Relaxed structures: P63/mmc Ru2B3(10-10) on P63mc AlN(10-10)

2 cells of Ru2B3(10-10) on 5 of AlN(10-10), with [1-210] along [1-21-3]; the film is strained by +4.5% and −0.6% in the plane and −1.2% along its normal. The learned potential PET-MAD placed the film on the substrate, for up to three pairs of terminations. DFT then relaxed up to 6 Å on each side of the interface, with the rest of the substrate held and the rest of the film rigid, and the same atoms of each slab alone.

The interface (70 Al, 60 B, 70 N and 40 Ru atoms), relaxed in r2SCAN+rVV10:
240
Lattice="3.1016 4.9718 0 -12.4063 4.9718 0 0 0 43.2" pbc="T T F"
N -6.205 3.088 6.875
N -3.103 3.088 6.875
N -0.002 3.088 6.875
N -9.306 8.06 6.875
N -6.205 8.06 6.875
Al -9.308 4.838 7.071
Al -6.206 4.838 7.071
Al -3.104 4.838 7.071
Al -0.003 4.838 7.071
Al -9.308 9.81 7.071
Al -4.653 2.504 7.641
Al -1.552 2.504 7.641
Al 1.55 2.504 7.641
Al -7.755 7.476 7.641
Al -4.653 7.476 7.641
N -10.858 5.576 7.704
N -7.757 5.576 7.704
N -4.655 5.576 7.704
N -1.553 5.576 7.704
N 1.548 5.576 7.704
N -4.654 3.065 9.514
N -1.552 3.065 9.514
N 1.55 3.065 9.514
Al -10.857 4.949 9.55
Al -7.755 4.949 9.55
Al -4.654 4.949 9.55
Al -1.552 4.949 9.55
Al 1.55 4.949 9.55
N -7.755 8.037 9.514
N -4.654 8.037 9.514
N -0.002 0.586 10.4
Al -6.204 2.49 10.396
Al -3.103 2.49 10.396
Al -0.001 2.49 10.396
N -9.306 5.558 10.4
N -6.205 5.558 10.4
N -3.103 5.558 10.4
N -0.002 5.558 10.4
Al -9.306 7.461 10.396
Al -6.204 7.461 10.396
N -6.203 3.066 12.195
N -3.102 3.066 12.195
N 0 3.066 12.195
Al -9.305 4.963 12.195
Al -6.203 4.963 12.195
Al -3.102 4.963 12.195
Al 0 4.963 12.195
N -9.305 8.038 12.195
N -6.203 8.038 12.195
Al -9.305 9.935 12.195
Al -4.652 2.478 13.09
Al -1.551 2.478 13.09
N -10.856 5.552 13.09
N -7.754 5.552 13.09
N -4.652 5.552 13.09
N -1.551 5.552 13.09
N 1.551 5.552 13.09
Al -10.856 7.449 13.09
Al -7.754 7.449 13.09
Al -4.652 7.449 13.09
N -4.652 3.066 14.881
N -1.551 3.066 14.881
N 1.551 3.066 14.881
Al -10.856 4.963 14.881
Al -7.754 4.963 14.881
Al -4.652 4.963 14.881
Al -1.551 4.963 14.881
Al 1.551 4.963 14.881
N -7.754 8.038 14.881
N -4.652 8.038 14.881
N 0 0.58 15.776
Al -3.102 2.478 15.776
Al 0 2.478 15.776
N -9.305 5.552 15.776
N -6.203 5.552 15.776
N -3.102 5.552 15.776
N 0 5.552 15.776
Al -9.305 7.449 15.776
Al -6.203 7.449 15.776
Al -3.102 7.449 15.776
N -6.203 3.066 17.567
N -3.102 3.066 17.567
N 0 3.066 17.567
Al -9.305 4.963 17.567
Al -6.203 4.963 17.567
Al -3.102 4.963 17.567
Al 0 4.963 17.567
N -9.305 8.038 17.567
N -6.203 8.038 17.567
Al -9.305 9.935 17.567
Al -4.652 2.478 18.462
Al -1.551 2.478 18.462
N -10.856 5.552 18.462
N -7.754 5.552 18.462
N -4.652 5.552 18.462
N -1.551 5.552 18.462
N 1.551 5.552 18.462
Al -10.856 7.449 18.462
Al -7.754 7.449 18.462
Al -4.652 7.449 18.462
N 1.55 3.075 20.227
N -7.735 8.037 20.244
N -4.665 3.071 20.266
N -1.576 3.065 20.255
Al -10.845 4.961 20.256
Al -7.751 4.963 20.258
Al -4.659 4.97 20.263
Al -1.555 4.963 20.252
Al 1.553 4.971 20.261
N -4.645 8.034 20.267
N 0.018 0.588 21.133
Al -0.002 2.469 21.093
N -0.016 5.556 21.145
Al -9.299 7.45 21.101
Al -3.125 2.465 21.165
N -9.292 5.552 21.16
N -6.211 5.561 21.172
N -3.097 5.55 21.164
Al -6.197 7.462 21.174
Al -3.104 7.458 21.191
N -0.005 3.103 22.849
N -9.318 8.073 22.842
Al -3.105 4.906 22.926
Al 0.017 4.972 22.949
N -3.173 3.03 22.998
N -6.191 3.102 22.999
Al -12.382 4.985 22.958
Al -9.302 4.987 22.979
Al -6.225 4.996 22.965
N -6.203 8.07 22.97
N -1.532 0.65 23.682
Al 1.531 2.517 23.728
N -4.62 5.677 23.713
Al -1.523 2.497 23.764
N -1.583 5.411 23.876
N -10.822 5.587 23.852
N -7.754 5.616 23.891
Al -7.826 7.542 23.852
Al -4.71 2.373 23.963
Al -4.659 7.602 23.983
B -4.628 5.356 25.084
B -1.638 4.98 25.377
B -7.881 5.534 25.436
Ru -1.376 1.051 25.813
Ru 0.226 3.53 25.819
Ru -9.805 6.806 25.845
Ru -8.178 9.297 25.757
B -6.347 8.062 25.855
B -3.147 2.29 26.006
B -5.538 3.922 25.956
B -1.742 3.216 26.393
B -7.795 7.19 26.436
Ru -7.532 3.533 26.525
B 2.25 3.919 26.498
B -9.284 4.787 26.461
B -0.248 5.53 26.495
B 0.589 1.474 26.556
Ru -3.574 4.391 26.568
Ru -5.949 5.993 26.594
Ru -1.986 6.87 26.555
Ru -0.537 2.292 28.232
B -6.33 2.704 28.191
B -2.336 3.535 28.188
B -8.722 4.356 28.171
Ru 1.013 4.775 28.224
B -4.768 5.185 28.233
Ru -10.56 5.584 28.233
B -0.821 6.01 28.188
B -7.185 6.848 28.188
Ru -8.994 8.075 28.189
B -0.118 0.211 29.019
B -2.511 1.857 29.015
B 1.436 2.694 29.013
Ru -4.345 3.114 29.038
B -0.954 4.346 29.023
Ru -6.746 4.769 29.034
Ru -2.795 5.602 29.027
B -8.584 6.018 29.011
Ru -5.191 7.259 29.029
B -7.026 8.515 29.013
Ru -1.309 1.048 30.676
B -3.157 2.292 30.685
Ru 0.242 3.534 30.676
B -5.544 3.944 30.68
B -1.606 4.778 30.685
B -7.933 5.584 30.683
B -3.993 6.43 30.68
Ru -9.78 6.835 30.675
B -6.382 8.07 30.683
Ru -8.229 9.321 30.675
B 0.659 1.456 31.508
B -1.728 3.101 31.504
Ru -7.514 3.533 31.509
B 2.21 3.942 31.508
Ru -3.577 4.351 31.512
B -9.362 4.775 31.503
B -0.178 5.586 31.504
Ru -5.963 6.019 31.509
Ru -2.026 6.837 31.512
B -7.812 7.261 31.503
Ru -0.53 2.285 33.142
Ru 1.021 4.771 33.142
Ru -10.558 5.595 33.141
Ru -9.008 8.08 33.141
B -6.318 2.702 33.165
B -2.374 3.544 33.176
B -8.713 4.339 33.172
B -4.768 5.187 33.165
B -0.824 6.03 33.176
B -7.162 6.825 33.172
B -0.116 0.211 33.971
B -2.497 1.86 33.995
B 1.435 2.697 33.971
Ru -4.344 3.109 33.973
B -0.946 4.346 33.995
Ru -6.743 4.774 33.971
Ru -2.793 5.595 33.973
B -8.591 6.022 33.995
Ru -5.192 7.26 33.971
B -7.04 8.508 33.995
Ru -1.295 1.047 35.655
B -3.121 2.295 35.743
Ru 0.256 3.533 35.655
B -1.57 4.781 35.743
B -7.962 5.588 35.739
Ru -9.791 6.838 35.653
B -6.411 8.074 35.739
Ru -8.24 9.324 35.653
B -5.541 3.944 35.803
B -3.99 6.43 35.803
B 0.661 1.457 36.293
B -1.739 3.141 36.345
Ru -7.542 3.544 36.316
B 2.212 3.943 36.293
Ru -3.542 4.334 36.319
B -9.343 4.746 36.333
B -0.189 5.627 36.345
Ru -5.991 6.03 36.316
Ru -1.991 6.82 36.319
B -7.792 7.231 36.333

The strained slab of P63/mmc Ru2B3(10-10) alone (60 B and 40 Ru atoms), relaxed in r2SCAN+rVV10:
100
Lattice="3.1016 4.9718 0 -12.4063 4.9718 0 0 0 24" pbc="T T F"
B -3.114 2.262 6.742
B -1.563 4.748 6.742
B -7.927 5.609 6.741
B -6.377 8.095 6.741
Ru -1.31 1.062 6.771
Ru 0.241 3.548 6.771
B -5.521 3.935 6.822
B -3.97 6.421 6.822
Ru -9.731 6.81 6.77
Ru -8.18 9.296 6.77
B 0.683 1.45 7.357
B -1.744 3.112 7.353
B 2.233 3.936 7.357
B -9.298 4.759 7.352
B -0.193 5.598 7.353
B -7.747 7.245 7.352
Ru -7.473 3.507 7.458
Ru -3.568 4.365 7.459
Ru -5.923 5.993 7.458
Ru -2.017 6.851 7.459
Ru -0.519 2.288 9.129
B -6.296 2.693 9.137
B -2.352 3.529 9.1
B -8.691 4.342 9.099
Ru 1.032 4.774 9.129
B -4.745 5.179 9.137
Ru -10.523 5.584 9.128
B -0.801 6.015 9.1
B -7.14 6.828 9.099
Ru -8.972 8.07 9.128
B -0.093 0.207 9.917
B -2.49 1.853 9.923
B 1.458 2.693 9.917
Ru -4.327 3.108 9.946
B -0.939 4.338 9.922
Ru -6.715 4.763 9.944
Ru -2.776 5.594 9.946
B -8.552 6.018 9.922
Ru -5.164 7.249 9.944
B -7.002 8.504 9.922
Ru -1.286 1.042 11.583
B -3.134 2.286 11.592
Ru 0.265 3.528 11.583
B -5.521 3.938 11.587
B -1.583 4.772 11.592
B -7.909 5.578 11.589
B -3.97 6.424 11.587
Ru -9.756 6.829 11.582
B -6.359 8.064 11.589
Ru -8.206 9.315 11.582
B 0.682 1.45 12.415
B -1.705 3.095 12.411
Ru -7.491 3.527 12.416
B 2.233 3.936 12.415
Ru -3.554 4.345 12.419
B -9.339 4.77 12.41
B -0.154 5.581 12.411
Ru -5.94 6.013 12.416
Ru -2.003 6.831 12.419
B -7.788 7.255 12.41
Ru -0.507 2.279 14.048
Ru 1.044 4.765 14.048
Ru -10.535 5.589 14.048
Ru -8.984 8.075 14.048
B -6.295 2.696 14.072
B -2.351 3.538 14.083
B -8.69 4.333 14.079
B -4.744 5.182 14.072
B -0.8 6.024 14.083
B -7.139 6.819 14.079
B -0.093 0.205 14.878
B -2.474 1.854 14.901
B 1.458 2.691 14.878
Ru -4.321 3.103 14.88
B -0.923 4.34 14.901
Ru -6.72 4.768 14.878
Ru -2.77 5.589 14.88
B -8.568 6.016 14.902
Ru -5.169 7.254 14.878
B -7.017 8.502 14.902
Ru -1.271 1.041 16.562
Ru 0.279 3.527 16.562
B -7.939 5.582 16.646
Ru -9.768 6.832 16.56
B -6.388 8.068 16.646
Ru -8.217 9.318 16.56
B -3.098 2.289 16.65
B -5.518 3.938 16.71
B -1.547 4.775 16.65
B -3.967 6.424 16.71
B 0.685 1.451 17.2
Ru -7.519 3.538 17.223
B 2.235 3.937 17.2
Ru -3.518 4.328 17.226
B -9.32 4.74 17.24
Ru -5.968 6.024 17.223
Ru -1.968 6.814 17.226
B -7.769 7.226 17.24
B -1.716 3.135 17.252
B -0.165 5.621 17.252
